Relaxed structures: amorphous Sn57Zn24In11Ga8 oxide

A learned potential made each cell by melting and quenching, and DFT then relaxed it at 0 K.

A cell of the glass, with its volume free (Ga3In5O63Sn21Zn9), relaxed in r2SCAN+rVV10:
101
Lattice="10.9402 0 0 0 10.9402 0 0 0 10.9402" pbc="T T T"
Zn 10.578 8.624 0.046
O 8.627 1.323 0.081
O 5.025 0.292 0.345
Sn 6.648 4.803 0.295
O 0.495 10.332 0.384
Sn 4.42 2.315 0.499
O 1.023 7.353 0.628
O 2.61 1.329 0.816
Sn 7.462 8.178 0.849
O 4.769 4.407 1.076
O 2.158 4.084 1.318
In 0.43 5.386 1.533
Zn 8.865 2.373 1.615
O 9.28 8.646 1.59
Sn 1.143 2.422 1.722
O 2.846 9.668 1.652
O 4.22 7.05 1.99
Zn 4.777 10.287 2.016
O 7.479 3.814 2.112
O 7.139 6.414 2.072
Zn 2.43 7.838 2.079
O 10.647 0.963 2.322
O 6.255 8.983 2.288
O 10.475 3.538 2.403
Sn 1.218 10.587 2.405
O 4.858 2.113 2.47
Sn 3.539 5.14 2.551
O 9.831 6.132 2.786
O 1.823 6.195 2.897
O 8.205 1.434 3.304
Zn 6.574 2.438 3.344
Sn 5.728 7.287 3.343
O 1.93 1.291 3.373
Sn 8.19 5.175 3.394
Sn 10.016 8.004 3.393
O 0.767 8.985 3.461
O 4.307 10.772 3.854
O 2.933 3.696 3.953
Sn 3.757 1.774 4.135
Zn 10.044 2.326 4.097
O 4.877 5.577 4.065
O 8.438 8.794 4.309
In 8.434 10.802 4.58
O 7.417 6.498 4.711
O 8.408 3.776 4.802
O 5.574 2.244 5.048
O 5.074 8.178 5.019
O 10.364 7.23 5.316
Ga 5.061 9.966 5.297
O 9.931 0.909 5.515
O 10.895 3.547 5.55
O 2.044 5.904 5.553
Sn 1.876 3.94 5.663
Zn 4.053 6.46 5.683
O 6.716 10.735 5.764
O 2.672 2.025 5.864
Sn 8.412 7.552 6.142
Sn 1.1 7.469 6.42
Sn 9.188 3.882 6.648
O 4.075 10.737 6.692
Sn 6.336 1.519 6.775
O 1.31 9.502 6.8
O 9.256 9.257 6.865
O 3.05 7.653 6.998
In 10.795 0.005 7.146
O 4.965 5.744 7.204
O 8.815 5.818 7.266
O 7.895 2.553 7.478
O 2.39 3.991 7.644
O 4.874 2.548 7.692
O 7.088 7.903 7.66
Sn 3.13 1.549 7.772
Sn 3.139 9.377 7.926
O 1.18 1.41 8.157
O 0.475 6.746 8.196
O 10.164 3.924 8.384
O 6.639 0.408 8.513
Sn 4.26 4.365 8.534
Sn 5.659 6.939 8.747
In 8.302 9.419 8.702
O 4.864 8.81 8.935
O 9.856 10.816 8.997
O 3.521 0.097 9.132
Sn 9.667 5.779 9.217
In 1.055 3.316 9.256
O 6.056 4.932 9.257
Zn 7.546 1.902 9.566
O 3.608 6.077 9.553
O 2.085 8.817 9.553
O 3.335 2.942 9.718
Ga 5.557 10.398 9.744
Sn 1.811 6.844 9.757
O 9.277 7.719 9.85
O 0.54 5.216 10.255
O 7.177 9.609 10.429
Ga 10.279 0.703 10.592
O 6.419 6.92 10.648
O 6.254 2.796 10.692
O 8.607 4.969 10.714
Zn 2.485 10.492 10.738
O 0.239 2.31 10.829

A cell of the glass, with its volume free (Ga3In3O62Sn22Zn9), relaxed in r2SCAN+rVV10:
99
Lattice="10.7292 0 0 0 10.7292 0 0 0 10.7292" pbc="T T T"
O 6.483 2.17 0.057
O 0.647 7.74 0.077
O 6.477 9.449 0.213
O 6.015 6.879 0.388
O 3.887 4.047 0.54
O 8.929 8.437 0.576
O 8.975 3.143 0.785
O 3.267 8.847 0.819
O 0.125 5.109 0.951
O 4.491 0.801 1.12
O 1.322 1.777 1.124
Ga 7.096 5.651 1.152
Sn 2.52 10.72 1.156
O 0.5 10.035 1.315
Sn 5.067 2.77 1.431
Sn 2.246 5.101 1.403
O 8.606 0.74 1.704
In 10.299 7.004 1.692
In 5.032 8.182 1.727
Zn 7.937 9.689 1.764
O 6.505 4.105 1.921
Sn 10.535 1.063 2.174
O 4.007 6.384 2.365
O 8.449 5.634 2.499
Sn 8.37 3.564 2.635
O 1.417 6.55 2.622
O 2.043 3.723 2.787
O 6.79 8.595 2.814
O 2.522 0.182 3.169
O 10.141 2.884 3.276
O 9.536 8.118 3.326
O 4.686 2.588 3.376
Zn 2.85 2.04 3.551
Sn 2.889 7.121 3.834
O 10.194 0.334 4.023
O 4.397 8.637 4.053
Zn 8.526 6.625 4.192
O 7.589 2.771 4.284
Sn 0.759 4.09 4.285
O 6.453 0.369 4.368
Zn 8.347 0.899 4.502
O 10.287 5.654 4.646
Sn 6.431 9.056 4.731
O 2.522 5.316 4.787
O 1.659 8.404 4.782
Sn 10.352 9.151 4.78
Zn 3.382 10.207 4.795
O 1.612 2.375 4.979
Sn 5.674 2.225 5.112
O 7 7.105 5.211
O 8.423 9.606 5.479
O 4.059 1.144 5.781
O 5.24 4.3 5.803
Sn 0.417 1.509 6.299
O 10.581 3.632 6.297
O 0.605 10.201 6.256
O 4.632 6.786 6.45
O 10.279 7.805 6.423
Sn 3.459 5.13 6.501
O 9.166 1.198 6.591
O 8.313 5.131 6.599
Sn 10.284 5.776 6.695
O 3.281 9.358 6.723
O 6.165 9.607 6.705
O 6.785 2.283 6.796
Zn 8.625 3.164 6.796
Sn 6.468 5.822 6.754
Sn 1.49 8.398 6.938
O 1.702 6.337 7.066
Sn 8.042 10.321 7.388
Sn 4.836 8.412 7.742
In 3.433 0.687 7.815
O 1.574 1.581 7.85
O 3.19 4.232 8.176
O 6.62 7.418 8.193
O 5.927 4.811 8.549
Sn 6.444 2.878 8.694
O 10.393 5.687 8.661
O 8.842 9.009 8.749
O 1.379 8.952 8.833
O 7.307 0.647 8.944
O 4.754 1.866 8.945
O 8.449 3.216 8.883
Zn 1.531 4.937 8.879
O 4.572 9.965 8.926
O 3.848 7.307 9.026
O 0.581 3.383 9.6
Zn 4.281 5.339 9.592
O 10.184 0.602 9.752
Ga 1.065 1.649 9.756
O 2.468 0.467 9.941
Sn 7.516 7.825 9.943
Sn 9.685 4.438 10.117
Ga 2.411 7.83 10.13
Sn 10.474 9.373 10.13
Sn 5.588 0.355 10.158
Zn 8.547 1.523 10.426
O 2.459 5.915 10.359
O 8.256 5.893 10.429

A cell of the glass, with its volume free (Ga3In5O63Sn21Zn9), relaxed in r2SCAN+rVV10:
101
Lattice="10.9089 0 0 0 10.9089 0 0 0 10.9089" pbc="T T T"
O 7.241 3.624 0.063
O 1.275 9.398 0.137
O 9.431 9.54 0.357
Sn 5.872 9.869 0.412
O 0.788 6.788 0.535
O 7.258 0.449 0.707
O 4.504 8.36 0.739
O 10.169 4.634 0.824
O 2.315 0.881 1.049
O 9.202 2.104 1.032
O 2.061 3.858 1.138
In 2.459 8.023 1.138
In 0.284 2.765 1.151
Zn 4.161 1.361 1.428
O 5.41 5.372 1.565
O 6.924 8.582 1.636
Sn 7.366 2.364 1.699
Ga 10.762 5.996 1.974
O 5.418 2.604 2.132
Sn 8.895 8.804 2.115
Sn 5.38 7.295 2.266
O 5.148 10.627 2.288
O 3.325 6.661 2.442
O 9.35 6.977 2.418
Ga 2.596 4.976 2.512
Sn 1.381 0.109 2.674
O 2.472 9.371 2.867
O 0.418 1.804 2.991
O 7.604 3.868 3.143
O 10.609 9.796 3.06
Sn 5.648 4.336 3.324
O 0.94 5.337 3.315
O 7.916 1.341 3.401
Zn 6.792 10.743 3.377
O 6.737 6.358 3.517
O 2.98 0.906 3.811
O 3.69 4.174 3.751
O 8.118 9.39 3.915
O 4.896 8.253 4.032
Sn 4.049 10.115 4.002
Zn 0.197 2.346 4.818
Zn 3.388 2.501 4.883
Sn 7.773 2.688 4.917
O 5.746 3.177 5.037
Sn 9.909 9.603 4.983
O 5.668 10.904 4.982
O 9.598 3.488 5.204
Zn 1.382 5.367 5.236
O 9.455 7.609 5.234
Sn 7.478 7.055 5.286
O 10.784 0.458 5.591
O 1.715 3.418 5.595
O 5.68 6.024 5.751
O 3.303 9.363 5.78
Sn 4.336 7.541 5.909
O 8.044 1.132 6.178
O 2.833 6.231 6.203
O 0.545 8.798 6.212
O 6.445 8.464 6.398
Sn 6.851 10.462 6.541
O 2.458 1.119 6.583
O 0.011 5.56 6.639
O 8.839 9.791 6.777
O 7.607 3.581 6.87
In 5.667 4.321 6.93
O 8.309 6.268 7.024
Sn 1.846 10.188 6.951
Sn 9.44 4.294 7.147
Sn 10.302 7.385 7.215
Sn 9.743 0.728 7.401
O 4.096 3.029 7.442
Sn 1.848 2.809 7.532
O 10.659 2.585 7.588
O 5.484 0.203 7.85
O 4.314 7.694 7.894
O 0.405 10.701 8.346
In 2.843 6.338 8.392
O 6.053 5.481 8.594
O 0.934 7.21 8.697
Zn 4.69 9.389 8.661
O 2.864 10.007 8.702
O 1.776 4.435 8.778
In 7.332 7.253 8.825
O 8.465 0.812 8.902
Sn 4.573 1.639 8.91
O 9.349 7.947 8.884
O 9.602 4.816 9.114
O 2.542 1.861 9.276
O 6.386 9.021 9.548
Zn 0.39 5.549 9.805
Sn 1.742 0.149 10.067
O 4.745 3.155 10.206
O 3.754 5.756 10.232
Zn 10.789 8.329 10.168
Zn 2.918 3.924 10.353
O 4.597 0.357 10.511
Sn 5.675 4.977 10.489
O 0.12 1.223 10.574
Sn 9.113 0.532 10.705
Ga 8.627 4.806 10.701
O 7.426 6.234 10.688

A cell of the glass, with its volume free (Ga3In5O63Sn21Zn9), relaxed in r2SCAN+rVV10:
101
Lattice="10.7174 0 0 0 10.7174 0 0 0 10.7174" pbc="T T T"
O 0.92 0.518 0.033
O 9.985 5.638 0.407
Zn 10.054 9.977 0.374
Sn 5.289 0.861 0.458
O 1.784 6.244 0.457
Sn 8.68 4.135 0.6
O 8.18 9.542 0.584
Sn 3.686 6.997 0.677
In 3.673 3.896 0.798
Sn 2.297 9.977 0.942
Sn 0.369 2.099 1.313
O 5.338 8.015 1.277
O 0.567 8.847 1.285
Sn 7.31 7.77 1.486
O 6.901 1.34 1.571
Sn 0.167 6.931 1.613
O 1.777 3.446 1.735
O 7.022 4.408 1.656
O 4.182 10.63 1.849
O 2.969 8.391 2.032
O 9.515 3.108 2.107
O 9.939 0.476 2.222
O 4.602 2.542 2.223
O 3.793 5.611 2.258
O 9.072 7.446 2.426
O 1.686 0.593 2.559
Sn 8.058 0.099 2.741
Ga 4.867 9.163 2.842
Sn 6.482 3 2.855
O 6.752 9.368 2.871
O 6.709 6.62 3.189
O 0.844 6.214 3.31
Zn 1.813 4.543 3.374
In 3.355 1.445 3.596
Zn 2.361 7.374 3.643
Sn 4.92 6.056 3.894
O 7.51 1.679 3.996
Sn 0.357 10.658 4.083
Zn 8.304 6.993 4.237
O 4.233 8.041 4.209
O 2.163 2.939 4.343
O 5.633 4.133 4.321
O 9.172 9.905 4.307
O 1.365 8.918 4.378
O 4.573 0.067 4.576
O 3.069 5.518 4.724
O 10.303 1.66 5.111
O 1.94 0.538 5.33
O 8.266 4.259 5.315
O 7.236 8.216 5.532
O 9.575 6.841 5.708
Zn 0.487 7.744 5.701
In 3.131 9.421 5.698
Sn 8.432 2.164 5.757
O 5.317 6.242 5.903
Sn 1.287 2.406 6.047
Zn 5.661 0.531 6.169
O 0.674 4.427 6.226
Sn 6.37 4.562 6.224
Sn 8.608 9.368 6.301
O 7.696 0.392 6.508
O 6.506 2.551 6.475
O 2.179 7.374 6.523
Sn 2.552 5.303 6.638
O 10.565 9.61 6.552
Sn 9.478 5.086 6.796
Ga 6.051 7.712 6.842
O 4.997 9.33 6.858
O 2.942 3.245 7.016
O 9.289 3.022 7.383
O 7.535 5.823 7.443
O 2.504 9.685 7.803
O 4.658 1.016 7.912
O 1.223 1.452 7.936
O 5.34 4.419 7.995
O 8.033 8.775 8.205
Sn 0.606 10.243 8.32
O 10.205 5.822 8.472
In 6.252 2.601 8.613
O 2.395 5.706 8.557
O 5.399 7.472 8.56
Zn 1.875 7.56 8.609
Sn 3.097 2.027 8.724
Sn 4.331 9.563 8.784
Zn 9.296 2.005 9.011
Zn 9.205 7.367 9.139
O 9.608 0.092 9.163
O 0.253 8.453 9.203
Sn 6.295 5.769 9.277
O 7.479 1.296 9.544
Ga 7.74 10.151 9.489
O 7.502 4.119 9.674
In 0.864 4.836 9.784
O 2.307 3.305 9.968
O 5.869 10.018 9.99
O 3.414 0.354 10.121
O 3.132 8.474 10.073
O 4.839 2.55 10.21
O 10.241 3.079 10.307
O 7.642 6.846 10.41
O 4.705 5.503 10.521

A cell of the glass, with its volume free (Ga3In3O60Sn21Zn9), relaxed in r2SCAN+rVV10:
96
Lattice="10.7347 0 0 0 10.7347 0 0 0 10.7347" pbc="T T T"
Sn 7.735 2.27 0.395
O 10.639 6.001 0.432
In 4.876 0.109 0.692
Sn 10.425 4.099 0.676
Sn 7.13 5.542 0.735
O 3.195 7.314 0.717
Sn 8.222 9.467 0.821
O 2.739 9.955 0.833
Sn 4.598 3.402 0.927
O 6.136 9.103 1.113
Sn 1.668 1.175 1.224
Ga 10.352 7.584 1.273
O 8.292 0.613 1.448
O 3.607 1.693 1.395
O 1.185 3.195 1.67
O 6.615 3.449 1.722
O 5.747 6.399 1.841
O 9.267 2.885 1.97
O 8.68 8.05 2.102
O 0.349 0.274 2.299
O 8.41 5.512 2.328
Sn 2.631 8.339 2.3
O 5.676 0.561 2.633
O 3.865 4.234 2.609
O 0.743 8.081 2.58
Sn 9.492 1.089 3.14
Zn 2.105 3.69 3.34
In 5.971 9.327 3.262
Sn 7.971 3.854 3.396
Sn 4.837 5.824 3.484
O 3.761 9.535 3.518
Zn 8.163 7.008 3.622
O 3.237 6.988 3.685
O 2.303 1.76 3.865
O 8.948 10.089 3.87
In 4.207 1.073 3.966
O 7.869 1.968 4.089
O 6.371 4.672 4.224
O 6.126 7.445 4.203
O 9.234 4.654 4.734
O 10.521 1.936 4.754
O 1.421 4.443 4.99
Zn 3.326 8.427 5.187
O 6.548 9.967 5.209
O 5.28 2.299 5.297
O 8.536 7.76 5.435
Sn 1.421 0.966 5.522
O 4.221 5.317 5.467
Ga 10.579 3.638 5.618
Sn 9.344 9.618 5.719
O 0.652 9.821 5.708
O 3.257 0.152 5.782
Sn 6.92 1.21 5.835
Ga 2.464 5.536 6.049
Sn 5.861 4.236 6.138
O 1.966 7.337 6.122
Sn 6.476 7.941 6.156
Zn 8.86 5.821 6.444
O 8.64 0.542 6.609
O 6.86 5.958 6.663
O 4.619 8.625 6.658
O 7.316 2.991 6.85
O 1.128 2.241 7.026
O 9.945 4.284 7.223
Sn 0.88 8.354 7.463
O 5.927 0.597 7.563
Sn 4.1 10.463 7.56
O 10.142 6.809 7.666
O 9.863 9.363 7.769
O 4.994 3.958 7.903
O 2.377 4.969 7.863
O 7.248 8.39 7.91
Zn 8.848 3.117 8.162
O 2.347 9.594 8.226
Zn 8.533 0.031 8.498
O 3.56 1.468 8.515
Zn 5.423 2.2 8.577
Zn 0.511 5.54 8.686
Sn 1.893 2.558 8.876
Zn 9.055 7.813 8.952
Sn 4.03 5.221 9.076
O 4.47 7.169 9.09
O 1.427 7.363 9.157
O 8.604 1.745 9.418
O 0.403 3.808 9.557
Sn 6.131 8.344 9.566
O 4.608 9.707 9.563
O 7.379 9.995 9.841
Sn 2.871 8.501 9.913
O 1.115 1.214 10.099
O 3.163 3.747 10.17
O 7.533 7.068 10.226
O 5.52 4.765 10.436
O 5.778 1.9 10.528
O 8.44 4.173 10.54
O 9.848 8.74 10.588
